Relaxed structures: R-3m KErS2(10-14) on P212121 BeO2H2(011)

2 cells of KErS2(10-14) on 2 of BeO2H2(011), with [1-210] along [01-1]; the film is strained by +4.5% and +3.1% in the plane and −1.3% along its normal. The learned potential PET-MAD placed the film on the substrate, for up to three pairs of terminations. DFT then relaxed up to 6 Å on each side of the interface, with the rest of the substrate held and the rest of the film rigid, and the same atoms of each slab alone.

The interface (32 Be, 14 Er, 64 H, 14 K, 64 O and 28 S atoms), relaxed in r2SCAN+rVV10:
216
Lattice="0 8.3211 0 -8.8638 0 0 0 0 48" pbc="T T F"
H -5.117 5.88 6.792
H -0.685 5.88 6.792
H -7.865 7.429 6.923
H -3.433 7.429 6.923
O -5.937 5.411 6.967
O -1.505 5.411 6.967
H -5.558 4.267 7.479
H -1.126 4.267 7.479
O -7.933 7.043 7.794
O -3.501 7.043 7.794
H -6.098 0.782 8.071
H -1.666 0.782 8.071
O -5.142 0.74 8.166
O -0.71 0.74 8.166
O -5.334 3.417 8.17
O -0.902 3.417 8.17
Be -6.751 5.992 8.214
Be -2.319 5.992 8.214
Be -4.534 2.154 8.329
Be -0.102 2.154 8.329
H -8.318 4.508 8.698
H -3.886 4.508 8.698
Be -4.539 7.706 8.856
Be -0.107 7.706 8.856
O -7.568 2.133 8.993
O -3.137 2.133 8.993
O -7.435 4.758 9.029
O -3.003 4.758 9.029
Be -6.548 3.397 9.23
Be -2.116 3.397 9.23
O -5.771 6.764 9.285
O -1.339 6.764 9.285
H -7.548 1.375 9.607
H -3.116 1.375 9.607
H -5.577 6.354 10.145
H -1.145 6.354 10.145
H -7.217 7.646 10.09
H -2.785 7.646 10.09
O -8.095 8.053 10.21
O -3.664 8.053 10.21
O -5.941 3.205 10.733
O -1.509 3.205 10.733
H -7.847 4.873 10.761
H -3.415 4.873 10.761
H -5.051 3.582 10.865
H -0.619 3.582 10.865
H -5.456 1.525 11.294
H -1.024 1.525 11.294
O -8.043 4.476 11.631
O -3.611 4.476 11.631
Be -8.706 7.928 11.719
Be -4.274 7.928 11.719
O -5.253 0.88 12.002
O -0.821 0.88 12.002
O -5.171 6.566 11.966
O -0.74 6.566 11.966
Be -6.806 3.521 12.095
Be -2.374 3.521 12.095
H -6.064 6.855 12.252
H -1.632 6.855 12.252
H -8.28 1.908 12.529
H -3.848 1.908 12.529
Be -4.59 5.242 12.686
Be -0.158 5.242 12.686
O -7.387 2.197 12.815
O -2.955 2.197 12.815
O -7.468 7.883 12.779
O -3.037 7.883 12.779
Be -6.489 0.835 13.062
Be -2.058 0.835 13.062
O -5.827 4.287 13.15
O -1.395 4.287 13.15
H -7.672 7.238 13.487
H -3.24 7.238 13.487
H -7.232 5.181 13.882
H -2.8 5.181 13.882
H -5.624 3.895 14.024
H -1.192 3.895 14.024
O -8.124 5.558 14.034
O -3.692 5.558 14.034
O -5.908 0.701 14.564
O -1.476 0.701 14.564
H -7.84 2.364 14.574
H -3.408 2.364 14.574
H -5.016 1.079 14.715
H -0.584 1.079 14.715
H -5.456 7.343 15.11
H -1.024 7.343 15.11
O -8.043 1.972 15.448
O -3.611 1.972 15.448
Be -8.706 5.424 15.536
Be -4.274 5.424 15.536
O -5.171 4.063 15.782
O -0.74 4.063 15.782
O -5.253 6.697 15.818
O -0.821 6.697 15.818
Be -6.806 1.018 15.911
Be -2.374 1.018 15.911
H -6.064 4.351 16.068
H -1.632 4.351 16.068
H -8.28 7.725 16.346
H -3.848 7.725 16.346
Be -4.59 2.738 16.503
Be -0.158 2.738 16.503
O -7.468 5.379 16.596
O -3.037 5.379 16.596
O -7.387 8.014 16.632
O -2.955 8.014 16.632
Be -6.489 6.652 16.878
Be -2.058 6.652 16.878
O -5.827 1.784 16.966
O -1.395 1.784 16.966
H -7.662 4.732 17.298
H -3.262 4.751 17.308
H -7.233 2.694 17.674
H -5.617 1.407 17.845
H -1.181 1.388 17.832
H -2.857 2.73 17.758
O -8.12 3.08 17.823
O -3.745 3.116 17.882
O -5.942 6.432 18.422
O -1.454 6.487 18.386
H -7.773 8.09 18.437
H -3.395 8.084 18.359
H -0.57 6.883 18.532
H -5.042 6.789 18.572
H -0.877 4.93 19.001
H -5.468 4.829 19.196
O -3.605 7.693 19.229
Be -8.664 2.935 19.323
O -8.019 7.703 19.298
Be -4.29 2.934 19.42
O -5.144 1.554 19.546
O -0.678 1.556 19.543
O -0.794 4.199 19.653
Be -2.337 6.827 19.74
H -1.567 1.821 19.846
Be -6.766 6.796 19.829
H -6.029 1.819 19.859
O -5.213 4.213 19.914
Be -4.52 0.233 20.288
Be -0.102 0.247 20.303
O -7.434 2.913 20.348
O -2.989 2.85 20.399
Be -2.16 4.123 20.382
H -3.836 5.289 20.425
H -8.24 5.264 20.5
O -2.882 5.491 20.538
O -1.315 7.595 20.748
O -7.348 5.531 20.784
O -5.727 7.59 20.755
Be -6.52 4.096 20.907
H -3.172 1.997 20.988
H -7.647 2.195 20.989
H -2.706 0.237 21.385
H -7.186 0.273 21.433
O -3.549 0.712 21.465
O -8.042 0.726 21.566
H -1.224 7.33 21.684
H -5.75 7.43 21.733
S -6.168 3.548 23.091
K -3.496 5.667 23.395
Er -7.992 1.31 23.71
S -0.904 3.474 23.745
Er -7.891 5.564 23.745
K -3.639 1.552 23.788
S -6.145 7.591 23.752
S -0.948 7.547 23.863
S -8.019 1.379 26.395
K -5.412 3.471 26.446
S -7.99 5.485 26.376
Er -1 3.445 26.5
Er -1.005 7.595 26.545
K -5.401 7.591 26.618
S -2.832 1.355 26.719
S -2.844 5.511 26.678
S -0.986 3.461 29.238
S -0.986 7.622 29.238
K -7.304 1.329 29.409
Er -2.87 1.332 29.409
K -7.304 5.49 29.409
Er -2.87 5.492 29.409
S -4.758 3.357 29.581
S -4.758 7.517 29.581
S -2.885 1.381 32.114
S -2.885 5.542 32.114
Er -4.769 3.412 32.285
K -0.34 3.41 32.285
Er -4.769 7.572 32.285
K -0.34 7.57 32.285
S -6.658 1.276 32.457
S -6.658 5.437 32.457
S -4.784 3.461 34.99
S -4.784 7.622 34.99
Er -6.668 1.332 35.161
K -2.239 1.329 35.161
Er -6.668 5.492 35.161
K -2.239 5.49 35.161
S -8.557 3.357 35.333
S -8.557 7.517 35.333
S -6.707 1.306 37.931
S -6.707 5.466 37.931
Er -8.557 3.387 38.095
K -4.197 3.392 38.087
Er -8.557 7.547 38.095
K -4.197 7.553 38.087
S -1.613 1.304 38.153
S -1.613 5.465 38.153
Er -1.768 1.305 40.776
S -8.713 3.386 40.821
Er -1.768 5.466 40.776
S -8.713 7.547 40.821
K -6.103 1.306 41.114
S -3.495 3.389 41.129
K -6.103 5.466 41.114
S -3.495 7.55 41.129

The strained slab of R-3m KErS2(10-14) alone (14 Er, 14 K and 28 S atoms), relaxed in r2SCAN+rVV10:
56
Lattice="0 8.3211 0 -8.8638 0 0 0 0 30.72" pbc="T T F"
K -3.531 1.384 6.554
S -6.199 3.463 6.581
K -3.529 5.546 6.554
S -6.199 7.624 6.581
S -0.916 3.463 6.888
S -0.916 7.624 6.888
Er -7.896 1.383 6.953
Er -7.896 5.543 6.953
S -8.06 1.384 9.528
S -8.06 5.544 9.528
K -5.435 3.459 9.594
Er -1.081 3.463 9.591
K -5.435 7.618 9.594
Er -1.081 7.624 9.591
S -2.902 1.38 9.752
S -2.902 5.541 9.752
S -1.062 3.489 12.315
S -1.062 7.65 12.315
K -7.381 1.357 12.487
Er -2.946 1.359 12.486
K -7.381 5.518 12.487
Er -2.946 5.52 12.486
S -4.835 3.384 12.659
S -4.835 7.545 12.659
S -2.961 1.409 15.191
S -2.961 5.57 15.191
Er -4.845 3.44 15.362
K -0.416 3.438 15.363
Er -4.845 7.6 15.362
K -0.416 7.598 15.363
S -6.734 1.304 15.535
S -6.734 5.465 15.535
S -4.861 3.489 18.067
S -4.861 7.65 18.067
Er -6.745 1.359 18.238
K -2.316 1.357 18.239
Er -6.745 5.52 18.238
K -2.316 5.518 18.239
S -8.634 3.384 18.411
S -8.634 7.545 18.411
S -6.783 1.334 21.008
S -6.783 5.494 21.008
S -1.69 1.332 21.231
Er -8.634 3.415 21.172
K -4.273 3.42 21.165
S -1.69 5.493 21.231
Er -8.634 7.575 21.172
K -4.273 7.58 21.165
Er -1.844 1.333 23.854
S -8.79 3.414 23.899
Er -1.844 5.494 23.854
S -8.79 7.575 23.899
K -6.18 1.334 24.191
S -3.572 3.417 24.207
K -6.18 5.494 24.191
S -3.572 7.577 24.207
